Relaxed structures from a DFT study of these cases:
- Ti in place of one Sc atom 0.2 Å below the Al/Sc-terminated Al3Sc(111) surface
- Ti in place of one Sc atom 2.6 Å below the Al/Sc-terminated Al3Sc(111) surface
- Ti in place of one Sc atom 4.9 Å below the Al/Sc-terminated Al3Sc(111) surface

They can include metastable forms, forms that only their symmetry keeps from distorting, and reference structures, such as a clean host or a free molecule. Many lattices were held, and may come from another functional. Learned potentials proposed many of the starting structures, and made any amorphous part.

A slab (54 Al, 17 Sc and 1 Ti atoms), relaxed in rev-vdW-DF2 with the first 24 atoms held:
72
Lattice="10.0212 0 0 -5.0106 8.6786 0 0 0 25.3" pbc="T T F"
Sc 3.34 0 5.5
Al 8.351 0 5.5
Al 0.835 1.446 5.5
Al 5.846 1.446 5.5
Sc -1.67 2.893 5.5
Al 3.34 2.893 5.5
Al 0.835 4.339 5.5
Al 5.846 4.339 5.5
Al -1.67 5.786 5.5
Sc 3.34 5.786 5.5
Al -4.176 7.232 5.5
Al 0.835 7.232 5.5
Al 1.67 0 7.862
Sc 6.681 0 7.862
Al -0.835 1.446 7.862
Al 4.176 1.446 7.862
Sc 1.67 2.893 7.862
Al 6.681 2.893 7.862
Al -0.835 4.339 7.862
Al 4.175 4.339 7.862
Sc -3.34 5.786 7.862
Al 1.67 5.786 7.862
Al -0.835 7.232 7.862
Al 4.175 7.232 7.862
Sc 0 0.001 10.232
Al 5.017 -0.001 10.242
Al 7.517 1.447 10.238
Al 2.502 1.452 10.242
Al 0.006 2.892 10.244
Sc 5.011 2.893 10.231
Al -2.507 4.345 10.242
Al 2.506 4.34 10.238
Sc 0.001 5.786 10.232
Al 5.017 5.787 10.242
Al -2.505 7.232 10.239
Al 2.503 7.237 10.244
Sc 3.345 0.007 12.624
Al 0.827 1.439 12.613
Al 5.85 1.441 12.599
Al 3.334 2.894 12.599
Sc 8.348 2.894 12.624
Al 0.83 4.34 12.605
Al 5.844 4.336 12.604
Al -1.669 5.789 12.603
Sc 3.343 5.783 12.624
Al -4.173 7.235 12.604
Al 0.834 7.221 12.613
Al 3.343 8.674 12.606
Sc 6.686 -0.001 14.947
Sc 1.667 2.897 14.947
Sc -3.339 5.788 14.949
Al 1.698 0.002 15.015
Al 4.17 1.436 15.004
Al -0.844 1.471 15.015
Al 6.703 2.891 15.002
Al -0.846 4.32 15.023
Al 4.164 4.357 15.001
Al 1.697 5.789 15.015
Al 4.165 7.213 15.023
Al -0.846 7.257 15.015
Ti 5.016 2.902 17.1
Sc 0.004 0.006 17.297
Sc 0.004 5.792 17.296
Al 5.001 0.068 17.493
Al 2.57 1.472 17.493
Al 7.476 1.499 17.52
Al -0.025 2.898 17.492
Al 2.572 4.331 17.52
Al 7.47 4.299 17.489
Al 4.999 5.726 17.489
Al 2.523 7.213 17.492
Al -2.485 7.267 17.512

A slab (54 Al, 17 Sc and 1 Ti atoms), relaxed in rev-vdW-DF2 with the first 24 atoms held:
72
Lattice="10.0212 0 0 -5.0106 8.6786 0 0 0 25.3" pbc="T T F"
Sc 3.34 0 5.5
Al 8.351 0 5.5
Al 0.835 1.446 5.5
Al 5.846 1.446 5.5
Sc -1.67 2.893 5.5
Al 3.34 2.893 5.5
Al 0.835 4.339 5.5
Al 5.846 4.339 5.5
Al -1.67 5.786 5.5
Sc 3.34 5.786 5.5
Al -4.176 7.232 5.5
Al 0.835 7.232 5.5
Al 1.67 0 7.862
Sc 6.681 0 7.862
Al -0.835 1.446 7.862
Al 4.176 1.446 7.862
Sc 1.67 2.893 7.862
Al 6.681 2.893 7.862
Al -0.835 4.339 7.862
Al 4.175 4.339 7.862
Sc -3.34 5.786 7.862
Al 1.67 5.786 7.862
Al -0.835 7.232 7.862
Al 4.175 7.232 7.862
Al 5.017 0.001 10.238
Al 7.517 1.446 10.235
Al 2.503 1.453 10.238
Al 0.007 2.892 10.239
Sc 5.013 2.898 10.242
Al -2.51 4.349 10.239
Al 2.505 4.34 10.235
Sc -0.003 5.786 10.245
Al 5.021 5.786 10.239
Al -2.507 7.23 10.234
Al 2.501 7.238 10.239
Sc -5.009 8.676 10.245
Sc 3.342 0.002 12.605
Al 0.829 1.436 12.617
Al 5.846 1.449 12.611
Sc -1.669 2.89 12.609
Al 3.342 2.895 12.611
Al 0.83 4.341 12.61
Al 5.85 4.348 12.619
Al -1.689 5.784 12.616
Sc 3.337 5.786 12.609
Al 0.829 7.223 12.616
Al 5.853 7.215 12.616
Al 3.344 8.676 12.61
Ti 6.678 5.782 14.826
Sc 1.663 2.895 14.94
Sc 1.675 8.674 14.939
Al 4.158 1.417 15.017
Al 9.168 1.476 15.01
Al 6.704 2.934 15.005
Al -0.891 4.346 15.007
Al 4.199 4.381 15.005
Al 1.703 5.785 15.01
Al -0.889 7.232 15.001
Al 4.208 7.187 15.007
Al -3.315 8.632 15.001
Sc -0.002 0.01 17.282
Sc 5.01 2.893 17.29
Sc 0.009 5.79 17.282
Al -2.522 4.378 17.429
Al 5.052 5.791 17.429
Al 4.981 0.002 17.459
Al 2.521 1.423 17.459
Al 7.532 1.475 17.502
Al -0.03 2.901 17.46
Al 2.521 4.368 17.501
Al -2.521 7.206 17.461
Al 2.526 7.211 17.46

A slab (54 Al, 17 Sc and 1 Ti atoms), relaxed in rev-vdW-DF2 with the first 24 atoms held:
72
Lattice="10.0212 0 0 -5.0106 8.6786 0 0 0 25.3" pbc="T T F"
Sc 3.34 0 5.5
Al 8.351 0 5.5
Al 0.835 1.446 5.5
Al 5.846 1.446 5.5
Sc -1.67 2.893 5.5
Al 3.34 2.893 5.5
Al 0.835 4.339 5.5
Al 5.846 4.339 5.5
Al -1.67 5.786 5.5
Sc 3.34 5.786 5.5
Al -4.176 7.232 5.5
Al 0.835 7.232 5.5
Al 1.67 0 7.862
Sc 6.681 0 7.862
Al -0.835 1.446 7.862
Al 4.176 1.446 7.862
Sc 1.67 2.893 7.862
Al 6.681 2.893 7.862
Al -0.835 4.339 7.862
Al 4.175 4.339 7.862
Sc -3.34 5.786 7.862
Al 1.67 5.786 7.862
Al -0.835 7.232 7.862
Al 4.175 7.232 7.862
Sc 10.015 0.001 10.228
Al 7.511 1.445 10.234
Al 0.016 2.892 10.24
Sc 5.016 2.902 10.225
Al 2.507 4.335 10.234
Al -2.511 4.354 10.24
Sc 0.004 5.781 10.228
Al 5.026 5.789 10.24
Al 2.497 7.245 10.24
Al 4.998 0.002 10.261
Al 2.514 1.436 10.261
Al -2.494 7.252 10.256
Ti 3.342 0.003 12.596
Al 8.351 0.001 12.593
Al 0.862 1.424 12.6
Al 5.817 1.432 12.592
Sc -1.668 2.896 12.597
Al 3.342 2.86 12.592
Al 0.836 4.339 12.593
Al 5.842 4.332 12.598
Al -1.668 5.822 12.591
Sc 3.342 5.789 12.597
Al 0.802 7.244 12.599
Al -4.145 7.252 12.591
Sc 6.689 0.004 14.93
Sc 1.669 2.902 14.931
Sc 6.679 5.784 14.932
Al 1.716 0.003 14.954
Al 4.158 1.416 14.957
Al -0.845 1.471 14.979
Al 6.708 2.893 14.979
Al -0.845 4.323 14.985
Al 4.162 4.363 14.979
Al 1.695 5.789 14.979
Al 4.166 7.216 14.985
Al -0.856 7.274 14.954
Sc 0.01 0.008 17.243
Sc 5.01 2.893 17.243
Sc 0 5.799 17.243
Al 4.987 0.005 17.446
Al 2.521 1.429 17.446
Al 7.532 1.471 17.498
Al -0.019 2.902 17.459
Al -2.492 4.325 17.459
Al 2.516 4.366 17.499
Al 4.989 5.791 17.458
Al 2.521 7.222 17.46
Al -2.487 7.266 17.485
